Relaxed structures from a DFT study of the Ti vacancy on Si/Ti-terminated C49 TiSi2(001)

They can include metastable forms and reference structures, such as a clean host or a free molecule. Learned potentials proposed many of the starting structures, and made any amorphous part.

A slab (96 Si and 47 Ti atoms), relaxed in r2SCAN with the first 72 atoms held:
143
Lattice="-7.0539 13.514 0 -14.1078 0 0 0 0 24" pbc="T T F"
Si -12.344 0.788 6.5
Si -8.817 0.788 6.5
Si -5.29 0.788 6.5
Si -1.763 0.788 6.5
Si -14.108 3.374 6.5
Si -10.581 3.374 6.5
Si -7.054 3.374 6.5
Si -3.527 3.374 6.5
Ti -15.871 5.363 6.5
Ti -12.344 5.363 6.5
Ti -8.817 5.363 6.5
Ti -5.29 5.363 6.5
Si -17.635 7.545 6.5
Si -14.108 7.545 6.5
Si -10.581 7.545 6.5
Si -7.054 7.545 6.5
Si -15.871 10.132 6.5
Si -12.344 10.132 6.5
Si -8.817 10.132 6.5
Si -5.29 10.132 6.5
Ti -17.635 12.12 6.5
Ti -14.108 12.12 6.5
Ti -10.581 12.12 6.5
Ti -7.054 12.12 6.5
Ti -14.108 1.394 8.283
Ti -10.581 1.394 8.283
Ti -7.054 1.394 8.283
Ti -3.527 1.394 8.283
Si -15.871 3.382 8.283
Si -12.344 3.382 8.283
Si -8.817 3.382 8.283
Si -5.29 3.382 8.283
Si -14.108 5.969 8.283
Si -10.581 5.969 8.283
Si -7.054 5.969 8.283
Si -3.527 5.969 8.283
Ti -15.871 8.151 8.283
Ti -12.344 8.151 8.283
Ti -8.817 8.151 8.283
Ti -5.29 8.151 8.283
Si -17.635 10.139 8.283
Si -14.108 10.139 8.283
Si -10.581 10.139 8.283
Si -7.054 10.139 8.283
Si -19.398 12.726 8.283
Si -15.871 12.726 8.283
Si -12.344 12.726 8.283
Si -8.817 12.726 8.283
Si -12.344 0.788 10.065
Si -8.817 0.788 10.065
Si -5.29 0.788 10.065
Si -1.763 0.788 10.065
Si -14.108 3.374 10.065
Si -10.581 3.374 10.065
Si -7.054 3.374 10.065
Si -3.527 3.374 10.065
Ti -15.871 5.363 10.065
Ti -12.344 5.363 10.065
Ti -8.817 5.363 10.065
Ti -5.29 5.363 10.065
Si -17.635 7.545 10.065
Si -14.108 7.545 10.065
Si -10.581 7.545 10.065
Si -7.054 7.545 10.065
Si -15.871 10.132 10.065
Si -12.344 10.132 10.065
Si -8.817 10.132 10.065
Si -5.29 10.132 10.065
Ti -17.635 12.12 10.065
Ti -14.108 12.12 10.065
Ti -10.581 12.12 10.065
Ti -7.054 12.12 10.065
Si -5.287 3.391 11.842
Si -3.534 5.956 11.816
Ti -12.347 8.119 11.782
Ti -8.842 8.124 11.847
Si -10.589 10.143 11.82
Si -8.834 12.699 11.844
Ti -14.097 1.389 11.87
Ti -10.578 1.355 11.857
Ti -7.055 1.381 11.853
Ti -3.526 1.392 11.853
Si -15.867 3.404 11.851
Si -12.338 3.4 11.864
Si -8.814 3.41 11.859
Si -14.088 6.041 11.89
Si -7.075 6.042 11.885
Si -10.566 6.089 11.917
Ti -15.846 8.138 11.86
Ti -5.315 8.142 11.863
Si -17.605 10.14 11.864
Si -14.088 10.142 11.873
Si -7.067 10.154 11.873
Si -19.399 12.682 11.85
Si -15.849 12.693 11.86
Si -12.351 12.689 11.86
Si -8.876 9.995 13.541
Si -8.797 0.728 13.63
Si -5.277 0.73 13.635
Si -1.774 0.754 13.616
Ti -15.889 5.433 13.584
Ti -12.279 5.384 13.613
Ti -5.291 5.395 13.562
Si -17.653 7.5 13.608
Si -12.27 9.881 13.617
Si -5.296 10.115 13.621
Si -12.359 0.652 13.661
Si -10.566 3.32 13.652
Si -7.043 3.412 13.657
Si -3.521 3.431 13.675
Si -14.112 3.46 13.691
Ti -8.814 5.387 13.682
Si -15.798 10.105 13.712
Ti -17.594 12.129 13.679
Ti -14.062 12.103 13.713
Ti -10.573 12.122 13.66
Ti -7.123 12.125 13.671
Si -13.935 7.536 13.786
Si -10.677 7.639 13.798
Si -7.203 7.572 13.775
Ti -10.583 1.347 15.321
Ti -14.111 1.395 15.299
Ti -7.025 1.391 15.314
Ti -3.545 1.464 15.303
Ti -15.915 8.027 15.303
Ti -5.251 8.146 15.32
Si -12.392 3.288 15.396
Si -8.725 3.342 15.429
Si -15.856 3.431 15.442
Si -5.305 3.454 15.371
Si -13.988 9.794 15.431
Si -17.587 10.111 15.363
Si -3.778 6.047 15.53
Si -6.934 6.146 15.591
Si -19.481 12.84 15.65
Si -15.848 12.912 15.55
Si -12.315 12.968 15.646
Si -8.88 13.085 15.646
Si -10.599 4.823 15.713
Si -8.8 10.745 15.732
Ti -11.561 10.622 15.821
Si -6.34 10.559 15.761
Si -15.759 5.606 16.336

A slab (96 Si and 47 Ti atoms), relaxed in r2SCAN with the first 72 atoms held:
143
Lattice="-7.0539 13.514 0 -14.1078 0 0 0 0 24" pbc="T T F"
Si -12.344 0.788 6.5
Si -8.817 0.788 6.5
Si -5.29 0.788 6.5
Si -1.763 0.788 6.5
Si -14.108 3.374 6.5
Si -10.581 3.374 6.5
Si -7.054 3.374 6.5
Si -3.527 3.374 6.5
Ti -15.871 5.363 6.5
Ti -12.344 5.363 6.5
Ti -8.817 5.363 6.5
Ti -5.29 5.363 6.5
Si -17.635 7.545 6.5
Si -14.108 7.545 6.5
Si -10.581 7.545 6.5
Si -7.054 7.545 6.5
Si -15.871 10.132 6.5
Si -12.344 10.132 6.5
Si -8.817 10.132 6.5
Si -5.29 10.132 6.5
Ti -17.635 12.12 6.5
Ti -14.108 12.12 6.5
Ti -10.581 12.12 6.5
Ti -7.054 12.12 6.5
Ti -14.108 1.394 8.283
Ti -10.581 1.394 8.283
Ti -7.054 1.394 8.283
Ti -3.527 1.394 8.283
Si -15.871 3.382 8.283
Si -12.344 3.382 8.283
Si -8.817 3.382 8.283
Si -5.29 3.382 8.283
Si -14.108 5.969 8.283
Si -10.581 5.969 8.283
Si -7.054 5.969 8.283
Si -3.527 5.969 8.283
Ti -15.871 8.151 8.283
Ti -12.344 8.151 8.283
Ti -8.817 8.151 8.283
Ti -5.29 8.151 8.283
Si -17.635 10.139 8.283
Si -14.108 10.139 8.283
Si -10.581 10.139 8.283
Si -7.054 10.139 8.283
Si -19.398 12.726 8.283
Si -15.871 12.726 8.283
Si -12.344 12.726 8.283
Si -8.817 12.726 8.283
Si -12.344 0.788 10.065
Si -8.817 0.788 10.065
Si -5.29 0.788 10.065
Si -1.763 0.788 10.065
Si -14.108 3.374 10.065
Si -10.581 3.374 10.065
Si -7.054 3.374 10.065
Si -3.527 3.374 10.065
Ti -15.871 5.363 10.065
Ti -12.344 5.363 10.065
Ti -8.817 5.363 10.065
Ti -5.29 5.363 10.065
Si -17.635 7.545 10.065
Si -14.108 7.545 10.065
Si -10.581 7.545 10.065
Si -7.054 7.545 10.065
Si -15.871 10.132 10.065
Si -12.344 10.132 10.065
Si -8.817 10.132 10.065
Si -5.29 10.132 10.065
Ti -17.635 12.12 10.065
Ti -14.108 12.12 10.065
Ti -10.581 12.12 10.065
Ti -7.054 12.12 10.065
Ti -14.105 1.381 11.845
Ti -10.581 1.379 11.847
Si -12.339 3.398 11.846
Si -10.581 5.96 11.833
Si -7.071 5.971 11.831
Ti -15.876 8.141 11.826
Ti -8.823 8.149 11.847
Si -10.579 10.149 11.849
Ti -7.045 1.386 11.861
Ti -3.529 1.396 11.864
Si -15.87 3.409 11.861
Si -8.816 3.384 11.852
Si -5.283 3.401 11.865
Si -14.102 6.053 11.889
Si -3.519 6.058 11.905
Ti -12.358 8.135 11.85
Ti -5.282 8.139 11.851
Si -17.628 10.144 11.868
Si -14.119 10.149 11.854
Si -7.056 10.146 11.856
Si -19.389 12.711 11.863
Si -15.876 12.697 11.859
Si -12.348 12.708 11.855
Si -8.815 12.722 11.854
Si -5.29 0.723 13.642
Si -12.338 0.767 13.625
Si -8.821 0.768 13.62
Si -1.753 0.779 13.624
Ti -15.818 5.406 13.638
Ti -12.322 5.396 13.608
Ti -8.827 5.383 13.606
Ti -5.328 5.424 13.59
Si -10.594 7.505 13.621
Si -7.072 7.535 13.621
Si -14.089 3.397 13.672
Si -10.579 3.384 13.687
Si -7.049 3.4 13.697
Si -3.515 3.445 13.741
Si -15.865 10.008 13.749
Si -12.343 10.117 13.665
Si -8.825 10.148 13.686
Si -5.301 10.108 13.69
Ti -17.62 12.111 13.697
Ti -14.129 12.12 13.684
Ti -7.05 12.148 13.676
Ti -10.574 12.152 13.66
Si -17.509 7.609 13.779
Si -14.276 7.611 13.798
Ti -14.096 1.388 15.318
Ti -10.579 1.38 15.322
Ti -7.066 1.374 15.319
Ti -3.51 1.368 15.328
Ti -12.342 8.092 15.333
Ti -8.847 8.139 15.318
Ti -5.336 8.058 15.325
Si -15.812 3.391 15.386
Si -12.346 3.416 15.388
Si -8.821 3.393 15.389
Si -17.674 9.936 15.376
Si -14.021 10.057 15.39
Si -10.594 10.132 15.377
Si -7.081 10.11 15.389
Si -5.272 3.394 15.451
Si -14.027 6.037 15.532
Si -10.59 6.118 15.525
Si -7.266 6.084 15.533
Si -19.387 12.933 15.538
Si -15.873 12.935 15.53
Si -8.799 12.912 15.52
Si -12.349 12.893 15.553
Si -5.119 5.599 16.298

A slab (144 Si and 72 Ti atoms), relaxed in r2SCAN with the first 108 atoms held:
216
Lattice="10.5808 13.514 0 -10.5808 13.514 0 0 0 24" pbc="T T F"
Si 0 3.374 6.5
Ti -1.763 5.363 6.5
Ti 1.764 5.363 6.5
Si -3.527 7.545 6.5
Si 0 7.545 6.5
Si 3.527 7.545 6.5
Si -5.29 10.132 6.5
Si -1.763 10.132 6.5
Si 1.764 10.132 6.5
Si 5.29 10.132 6.5
Ti -7.054 12.12 6.5
Ti -3.527 12.12 6.5
Ti 0 12.12 6.5
Ti 3.527 12.12 6.5
Ti 7.054 12.12 6.5
Si -8.817 14.302 6.5
Si -5.29 14.302 6.5
Si -1.763 14.302 6.5
Si 1.763 14.302 6.5
Si 5.29 14.302 6.5
Si 8.817 14.302 6.5
Si -7.054 16.889 6.5
Si -3.527 16.889 6.5
Si 0 16.889 6.5
Si 3.527 16.889 6.5
Si 7.054 16.889 6.5
Ti -5.29 18.877 6.5
Ti -1.763 18.877 6.5
Ti 1.763 18.877 6.5
Ti 5.29 18.877 6.5
Si -3.527 21.059 6.5
Si 0 21.059 6.5
Si 3.527 21.059 6.5
Si -1.763 23.645 6.5
Si 1.764 23.645 6.5
Ti 0 25.634 6.5
Ti 0 1.394 8.283
Si -1.763 3.382 8.283
Si 1.764 3.382 8.283
Si -3.527 5.969 8.283
Si 0 5.969 8.283
Si 3.527 5.969 8.283
Ti -5.29 8.151 8.283
Ti -1.763 8.151 8.283
Ti 1.764 8.151 8.283
Ti 5.29 8.151 8.283
Si -7.054 10.139 8.283
Si -3.527 10.139 8.283
Si 0 10.139 8.283
Si 3.527 10.139 8.283
Si 7.054 10.139 8.283
Si -8.817 12.726 8.283
Si -5.29 12.726 8.283
Si -1.763 12.726 8.283
Si 1.764 12.726 8.283
Si 5.29 12.726 8.283
Si 8.817 12.726 8.283
Ti -7.054 14.908 8.283
Ti -3.527 14.908 8.283
Ti 0 14.908 8.283
Ti 3.527 14.908 8.283
Ti 7.054 14.908 8.283
Si -5.29 16.896 8.283
Si -1.763 16.896 8.283
Si 1.764 16.896 8.283
Si 5.29 16.896 8.283
Si -3.527 19.483 8.283
Si 0 19.483 8.283
Si 3.527 19.483 8.283
Ti -1.763 21.665 8.283
Ti 1.764 21.665 8.283
Si 0 23.653 8.283
Si 0 3.374 10.065
Ti -1.763 5.363 10.065
Ti 1.764 5.363 10.065
Si -3.527 7.545 10.065
Si 0 7.545 10.065
Si 3.527 7.545 10.065
Si -5.29 10.132 10.065
Si -1.763 10.132 10.065
Si 1.764 10.132 10.065
Si 5.29 10.132 10.065
Ti -7.054 12.12 10.065
Ti -3.527 12.12 10.065
Ti 0 12.12 10.065
Ti 3.527 12.12 10.065
Ti 7.054 12.12 10.065
Si -8.817 14.302 10.065
Si -5.29 14.302 10.065
Si -1.763 14.302 10.065
Si 1.763 14.302 10.065
Si 5.29 14.302 10.065
Si 8.817 14.302 10.065
Si -7.054 16.889 10.065
Si -3.527 16.889 10.065
Si 0 16.889 10.065
Si 3.527 16.889 10.065
Si 7.054 16.889 10.065
Ti -5.29 18.877 10.065
Ti -1.763 18.877 10.065
Ti 1.763 18.877 10.065
Ti 5.29 18.877 10.065
Si -3.527 21.059 10.065
Si 0 21.059 10.065
Si 3.527 21.059 10.065
Si -1.763 23.645 10.065
Si 1.764 23.645 10.065
Ti 0 25.634 10.065
Ti 0 1.391 11.847
Ti -5.29 8.148 11.847
Ti -1.764 8.148 11.847
Ti 1.764 8.148 11.847
Ti 5.29 8.148 11.847
Ti -7.054 14.905 11.847
Ti -3.527 14.905 11.847
Ti 0 14.905 11.847
Ti 3.527 14.905 11.847
Ti 7.054 14.905 11.847
Ti -1.763 21.661 11.847
Ti 1.763 21.661 11.847
Si -1.763 3.4 11.862
Si 1.764 3.4 11.862
Si -3.527 5.967 11.854
Si 0 5.967 11.854
Si 3.527 5.967 11.854
Si -7.054 10.157 11.862
Si -3.527 10.157 11.862
Si 0 10.157 11.862
Si 3.527 10.157 11.862
Si 7.054 10.157 11.862
Si -8.817 12.724 11.854
Si -5.29 12.724 11.854
Si -1.763 12.724 11.854
Si 1.764 12.724 11.854
Si 5.29 12.724 11.854
Si 8.817 12.724 11.854
Si -5.29 16.914 11.862
Si -1.763 16.914 11.862
Si 1.764 16.914 11.862
Si 5.29 16.914 11.862
Si -3.527 19.481 11.854
Si 0 19.481 11.854
Si 3.527 19.481 11.854
Si 0 23.671 11.862
Si -3.527 7.535 13.628
Si 0 7.535 13.628
Si 3.527 7.535 13.628
Si -8.817 14.292 13.628
Si -5.29 14.292 13.628
Si -1.763 14.292 13.628
Si 1.763 14.292 13.628
Si 5.29 14.292 13.628
Si 8.817 14.292 13.628
Si -3.527 21.049 13.628
Si 0 21.049 13.628
Si 3.527 21.049 13.628
Si 0 3.392 13.706
Ti -1.763 5.405 13.662
Ti 1.763 5.405 13.662
Si -5.29 10.149 13.706
Si -1.763 10.149 13.706
Si 1.764 10.149 13.706
Si 5.29 10.149 13.706
Ti -7.054 12.162 13.662
Ti -3.527 12.162 13.662
Ti 0 12.162 13.662
Ti 3.527 12.162 13.662
Ti 7.054 12.162 13.662
Si -7.054 16.906 13.706
Si -3.527 16.906 13.706
Si 0 16.906 13.706
Si 3.527 16.906 13.706
Si 7.054 16.906 13.706
Ti -5.29 18.919 13.662
Ti -1.763 18.919 13.662
Ti 1.763 18.919 13.662
Ti 5.29 18.919 13.662
Si -1.763 23.663 13.706
Si 1.764 23.663 13.706
Ti 0 25.676 13.662
Ti 0 1.376 15.327
Ti -5.29 8.133 15.327
Ti -1.764 8.133 15.327
Ti 1.764 8.133 15.327
Ti 5.29 8.133 15.327
Ti -7.054 14.89 15.327
Ti -3.527 14.89 15.327
Ti 0 14.89 15.327
Ti 3.527 14.89 15.327
Ti 7.054 14.89 15.327
Ti -1.763 21.647 15.327
Ti 1.763 21.647 15.327
Si -1.763 3.377 15.403
Si 1.763 3.377 15.403
Si -7.054 10.134 15.403
Si -3.527 10.134 15.403
Si 0 10.134 15.403
Si 3.527 10.134 15.403
Si 7.054 10.134 15.403
Si -5.29 16.891 15.403
Si -1.763 16.891 15.403
Si 1.764 16.891 15.403
Si 5.29 16.891 15.403
Si 0 23.648 15.403
Si -3.527 6.16 15.529
Si 0 6.16 15.529
Si 3.527 6.16 15.529
Si -8.817 12.917 15.529
Si -5.29 12.917 15.529
Si -1.763 12.917 15.529
Si 1.764 12.917 15.529
Si 5.29 12.917 15.529
Si 8.817 12.917 15.529
Si -3.527 19.674 15.529
Si 0 19.674 15.529
Si 3.527 19.674 15.529

A slab (144 Si and 71 Ti atoms), relaxed in r2SCAN with the first 108 atoms held:
215
Lattice="10.5808 13.514 0 -10.5808 13.514 0 0 0 24" pbc="T T F"
Si 0 3.374 6.5
Ti -1.763 5.363 6.5
Ti 1.764 5.363 6.5
Si -3.527 7.545 6.5
Si 0 7.545 6.5
Si 3.527 7.545 6.5
Si -5.29 10.132 6.5
Si -1.763 10.132 6.5
Si 1.764 10.132 6.5
Si 5.29 10.132 6.5
Ti -7.054 12.12 6.5
Ti -3.527 12.12 6.5
Ti 0 12.12 6.5
Ti 3.527 12.12 6.5
Ti 7.054 12.12 6.5
Si -8.817 14.302 6.5
Si -5.29 14.302 6.5
Si -1.763 14.302 6.5
Si 1.763 14.302 6.5
Si 5.29 14.302 6.5
Si 8.817 14.302 6.5
Si -7.054 16.889 6.5
Si -3.527 16.889 6.5
Si 0 16.889 6.5
Si 3.527 16.889 6.5
Si 7.054 16.889 6.5
Ti -5.29 18.877 6.5
Ti -1.763 18.877 6.5
Ti 1.763 18.877 6.5
Ti 5.29 18.877 6.5
Si -3.527 21.059 6.5
Si 0 21.059 6.5
Si 3.527 21.059 6.5
Si -1.763 23.645 6.5
Si 1.764 23.645 6.5
Ti 0 25.634 6.5
Ti 0 1.394 8.283
Si -1.763 3.382 8.283
Si 1.764 3.382 8.283
Si -3.527 5.969 8.283
Si 0 5.969 8.283
Si 3.527 5.969 8.283
Ti -5.29 8.151 8.283
Ti -1.763 8.151 8.283
Ti 1.764 8.151 8.283
Ti 5.29 8.151 8.283
Si -7.054 10.139 8.283
Si -3.527 10.139 8.283
Si 0 10.139 8.283
Si 3.527 10.139 8.283
Si 7.054 10.139 8.283
Si -8.817 12.726 8.283
Si -5.29 12.726 8.283
Si -1.763 12.726 8.283
Si 1.764 12.726 8.283
Si 5.29 12.726 8.283
Si 8.817 12.726 8.283
Ti -7.054 14.908 8.283
Ti -3.527 14.908 8.283
Ti 0 14.908 8.283
Ti 3.527 14.908 8.283
Ti 7.054 14.908 8.283
Si -5.29 16.896 8.283
Si -1.763 16.896 8.283
Si 1.764 16.896 8.283
Si 5.29 16.896 8.283
Si -3.527 19.483 8.283
Si 0 19.483 8.283
Si 3.527 19.483 8.283
Ti -1.763 21.665 8.283
Ti 1.764 21.665 8.283
Si 0 23.653 8.283
Si 0 3.374 10.065
Ti -1.763 5.363 10.065
Ti 1.764 5.363 10.065
Si -3.527 7.545 10.065
Si 0 7.545 10.065
Si 3.527 7.545 10.065
Si -5.29 10.132 10.065
Si -1.763 10.132 10.065
Si 1.764 10.132 10.065
Si 5.29 10.132 10.065
Ti -7.054 12.12 10.065
Ti -3.527 12.12 10.065
Ti 0 12.12 10.065
Ti 3.527 12.12 10.065
Ti 7.054 12.12 10.065
Si -8.817 14.302 10.065
Si -5.29 14.302 10.065
Si -1.763 14.302 10.065
Si 1.763 14.302 10.065
Si 5.29 14.302 10.065
Si 8.817 14.302 10.065
Si -7.054 16.889 10.065
Si -3.527 16.889 10.065
Si 0 16.889 10.065
Si 3.527 16.889 10.065
Si 7.054 16.889 10.065
Ti -5.29 18.877 10.065
Ti -1.763 18.877 10.065
Ti 1.763 18.877 10.065
Ti 5.29 18.877 10.065
Si -3.527 21.059 10.065
Si 0 21.059 10.065
Si 3.527 21.059 10.065
Si -1.763 23.645 10.065
Si 1.764 23.645 10.065
Ti 0 25.634 10.065
Ti -0.003 1.393 11.845
Ti 1.764 8.144 11.843
Ti 5.295 8.142 11.848
Si 3.535 10.162 11.85
Si -8.83 12.726 11.845
Si -5.313 12.728 11.836
Si 5.303 12.715 11.842
Si 8.82 12.723 11.848
Ti -7.059 14.906 11.849
Ti -0.004 14.897 11.828
Ti 7.052 14.906 11.846
Ti 1.761 21.649 11.848
Ti -1.762 21.651 11.847
Si -1.765 3.401 11.858
Si 1.761 3.402 11.856
Si -3.526 5.963 11.853
Si -0.002 5.969 11.853
Si 3.53 5.969 11.856
Ti -5.284 8.148 11.861
Ti -1.765 8.159 11.862
Si -7.058 10.144 11.855
Si 7.059 10.149 11.858
Si -3.522 10.164 11.867
Si 0.002 10.172 11.863
Si -1.758 12.815 11.906
Si 1.773 12.813 11.892
Ti -3.52 14.895 11.851
Ti 3.519 14.892 11.851
Si -5.295 16.906 11.856
Si -1.758 16.901 11.867
Si 1.756 16.905 11.858
Si 5.295 16.908 11.856
Si -3.517 19.465 11.861
Si -0.005 19.454 11.861
Si 3.523 19.465 11.857
Si -0.001 23.664 11.859
Si -3.522 7.503 13.637
Si 0.01 7.54 13.626
Si 3.531 7.537 13.625
Ti -7.079 12.14 13.622
Ti -3.568 12.182 13.595
Ti 0.053 12.171 13.641
Ti 3.555 12.159 13.614
Ti 7.069 12.156 13.645
Si -8.829 14.282 13.625
Si -5.313 14.292 13.623
Si 5.289 14.27 13.624
Si 8.817 14.287 13.624
Si -3.52 21.034 13.628
Si -0.004 21.039 13.622
Si 3.517 21.024 13.631
Si -0.012 3.395 13.696
Ti -1.763 5.404 13.663
Ti 1.763 5.408 13.663
Si 5.299 10.148 13.695
Si -5.291 10.158 13.702
Si -1.753 10.211 13.745
Si 1.785 10.162 13.675
Si -7.066 16.915 13.694
Si -3.54 16.867 13.688
Si 3.54 16.874 13.677
Si 7.056 16.9 13.701
Ti -5.288 18.909 13.668
Ti -1.752 18.864 13.695
Ti 1.748 18.875 13.686
Ti 5.296 18.912 13.667
Si -1.763 23.657 13.702
Si 1.76 23.651 13.697
Ti -0.002 25.668 13.657
Si -1.64 14.367 13.781
Si 1.601 14.373 13.801
Si 0.008 16.767 13.753
Ti -0.011 1.382 15.323
Ti -5.306 8.126 15.325
Ti -1.743 8.135 15.33
Ti 5.298 8.137 15.323
Ti 1.774 8.152 15.319
Ti -3.576 14.817 15.323
Ti 3.542 14.843 15.339
Ti -7.082 14.91 15.321
Ti 7.051 14.879 15.321
Ti -1.762 21.642 15.326
Ti 1.755 21.642 15.321
Si -1.764 3.375 15.402
Si 1.744 3.395 15.392
Si -7.057 10.142 15.398
Si 7.053 10.14 15.398
Si 0.062 10.154 15.391
Si 3.528 10.172 15.393
Si -1.811 16.702 15.377
Si 1.848 16.797 15.395
Si -5.314 16.879 15.392
Si 5.301 16.873 15.394
Si 0 23.647 15.398
Si -3.52 6.158 15.547
Si 0.02 6.159 15.524
Si 3.538 6.168 15.531
Si -3.514 10.15 15.457
Si -5.511 12.849 15.543
Si 1.846 12.795 15.531
Si -8.845 12.912 15.534
Si 5.314 12.882 15.523
Si 8.819 12.912 15.526
Si -3.527 19.676 15.537
Si 0.001 19.694 15.534
Si 3.508 19.653 15.532
Si -3.365 12.356 16.301

A slab (144 Si and 71 Ti atoms), relaxed in r2SCAN with the first 108 atoms held:
215
Lattice="10.5808 13.514 0 -10.5808 13.514 0 0 0 24" pbc="T T F"
Si 0 3.374 6.5
Ti -1.763 5.363 6.5
Ti 1.764 5.363 6.5
Si -3.527 7.545 6.5
Si 0 7.545 6.5
Si 3.527 7.545 6.5
Si -5.29 10.132 6.5
Si -1.763 10.132 6.5
Si 1.764 10.132 6.5
Si 5.29 10.132 6.5
Ti -7.054 12.12 6.5
Ti -3.527 12.12 6.5
Ti 0 12.12 6.5
Ti 3.527 12.12 6.5
Ti 7.054 12.12 6.5
Si -8.817 14.302 6.5
Si -5.29 14.302 6.5
Si -1.763 14.302 6.5
Si 1.763 14.302 6.5
Si 5.29 14.302 6.5
Si 8.817 14.302 6.5
Si -7.054 16.889 6.5
Si -3.527 16.889 6.5
Si 0 16.889 6.5
Si 3.527 16.889 6.5
Si 7.054 16.889 6.5
Ti -5.29 18.877 6.5
Ti -1.763 18.877 6.5
Ti 1.763 18.877 6.5
Ti 5.29 18.877 6.5
Si -3.527 21.059 6.5
Si 0 21.059 6.5
Si 3.527 21.059 6.5
Si -1.763 23.645 6.5
Si 1.764 23.645 6.5
Ti 0 25.634 6.5
Ti 0 1.394 8.283
Si -1.763 3.382 8.283
Si 1.764 3.382 8.283
Si -3.527 5.969 8.283
Si 0 5.969 8.283
Si 3.527 5.969 8.283
Ti -5.29 8.151 8.283
Ti -1.763 8.151 8.283
Ti 1.764 8.151 8.283
Ti 5.29 8.151 8.283
Si -7.054 10.139 8.283
Si -3.527 10.139 8.283
Si 0 10.139 8.283
Si 3.527 10.139 8.283
Si 7.054 10.139 8.283
Si -8.817 12.726 8.283
Si -5.29 12.726 8.283
Si -1.763 12.726 8.283
Si 1.764 12.726 8.283
Si 5.29 12.726 8.283
Si 8.817 12.726 8.283
Ti -7.054 14.908 8.283
Ti -3.527 14.908 8.283
Ti 0 14.908 8.283
Ti 3.527 14.908 8.283
Ti 7.054 14.908 8.283
Si -5.29 16.896 8.283
Si -1.763 16.896 8.283
Si 1.764 16.896 8.283
Si 5.29 16.896 8.283
Si -3.527 19.483 8.283
Si 0 19.483 8.283
Si 3.527 19.483 8.283
Ti -1.763 21.665 8.283
Ti 1.764 21.665 8.283
Si 0 23.653 8.283
Si 0 3.374 10.065
Ti -1.763 5.363 10.065
Ti 1.764 5.363 10.065
Si -3.527 7.545 10.065
Si 0 7.545 10.065
Si 3.527 7.545 10.065
Si -5.29 10.132 10.065
Si -1.763 10.132 10.065
Si 1.764 10.132 10.065
Si 5.29 10.132 10.065
Ti -7.054 12.12 10.065
Ti -3.527 12.12 10.065
Ti 0 12.12 10.065
Ti 3.527 12.12 10.065
Ti 7.054 12.12 10.065
Si -8.817 14.302 10.065
Si -5.29 14.302 10.065
Si -1.763 14.302 10.065
Si 1.763 14.302 10.065
Si 5.29 14.302 10.065
Si 8.817 14.302 10.065
Si -7.054 16.889 10.065
Si -3.527 16.889 10.065
Si 0 16.889 10.065
Si 3.527 16.889 10.065
Si 7.054 16.889 10.065
Ti -5.29 18.877 10.065
Ti -1.763 18.877 10.065
Ti 1.763 18.877 10.065
Ti 5.29 18.877 10.065
Si -3.527 21.059 10.065
Si 0 21.059 10.065
Si 3.527 21.059 10.065
Si -1.763 23.645 10.065
Si 1.764 23.645 10.065
Ti 0 25.634 10.065
Ti 0 1.392 11.848
Ti -5.292 8.142 11.848
Ti 5.292 8.142 11.848
Ti -1.761 8.152 11.847
Ti 1.761 8.152 11.847
Si -5.3 12.716 11.843
Si 5.3 12.715 11.843
Ti -7.054 14.906 11.846
Ti -3.518 14.895 11.85
Ti 0 14.901 11.83
Ti 3.518 14.895 11.85
Ti 7.054 14.906 11.846
Ti -1.763 21.651 11.848
Ti 1.763 21.651 11.848
Si -1.761 3.402 11.862
Si 1.762 3.402 11.862
Si -3.523 5.972 11.858
Si 0 5.975 11.858
Si 3.523 5.972 11.858
Si -7.057 10.15 11.86
Si 7.057 10.15 11.86
Si -3.525 10.162 11.857
Si 0 10.177 11.866
Si 3.525 10.161 11.857
Si -8.821 12.726 11.851
Si 8.821 12.726 11.851
Si -1.761 12.803 11.898
Si 1.761 12.803 11.898
Si -5.298 16.91 11.855
Si -1.753 16.91 11.865
Si 1.753 16.91 11.865
Si 5.298 16.911 11.855
Si -3.522 19.469 11.858
Si 0 19.459 11.858
Si 3.523 19.469 11.858
Si 0 23.666 11.86
Si -3.524 7.542 13.63
Si 3.524 7.542 13.63
Si 0 7.551 13.631
Ti -7.062 12.157 13.649
Ti -3.552 12.166 13.613
Ti 3.553 12.166 13.613
Ti 7.063 12.157 13.649
Si -8.818 14.29 13.629
Si -5.289 14.274 13.625
Si 5.289 14.274 13.624
Si 8.819 14.29 13.629
Si -3.522 21.028 13.633
Si 0 21.047 13.623
Si 3.522 21.028 13.633
Si 0 3.393 13.71
Ti -1.76 5.408 13.668
Ti 1.76 5.408 13.668
Si -5.292 10.147 13.698
Si 5.293 10.147 13.698
Si -1.772 10.178 13.713
Si 1.772 10.178 13.713
Ti 0 12.191 13.692
Si -7.059 16.902 13.702
Si -3.541 16.883 13.669
Si 3.541 16.882 13.669
Si 7.059 16.902 13.702
Ti -5.3 18.916 13.661
Ti -1.748 18.882 13.682
Ti 1.748 18.882 13.681
Ti 5.3 18.916 13.661
Si -1.763 23.66 13.702
Si 1.763 23.66 13.702
Ti 0 25.671 13.658
Si -1.621 14.379 13.777
Si 1.62 14.379 13.778
Si 0 16.778 13.765
Ti 0 1.372 15.328
Ti -5.295 8.134 15.325
Ti 5.295 8.134 15.325
Ti -1.767 8.152 15.329
Ti 1.767 8.152 15.329
Ti -7.049 14.881 15.324
Ti -3.544 14.859 15.341
Ti 3.544 14.859 15.341
Ti 7.049 14.881 15.323
Ti -1.763 21.646 15.324
Ti 1.763 21.646 15.324
Si -1.766 3.372 15.404
Si 1.766 3.372 15.404
Si -7.053 10.139 15.397
Si 0 10.149 15.399
Si 7.053 10.139 15.397
Si -3.531 10.171 15.401
Si 3.531 10.17 15.401
Si -1.866 16.833 15.397
Si 1.866 16.833 15.397
Si -5.3 16.886 15.393
Si 5.299 16.886 15.393
Si 0 23.648 15.398
Si -3.526 6.17 15.534
Si 0 6.181 15.534
Si 3.526 6.17 15.534
Si -8.816 12.909 15.528
Si -5.297 12.887 15.524
Si 5.297 12.888 15.524
Si 8.817 12.909 15.528
Si -3.518 19.656 15.537
Si 0 19.702 15.535
Si 3.518 19.656 15.537
Si -1.836 12.882 15.572
Si 1.837 12.881 15.572
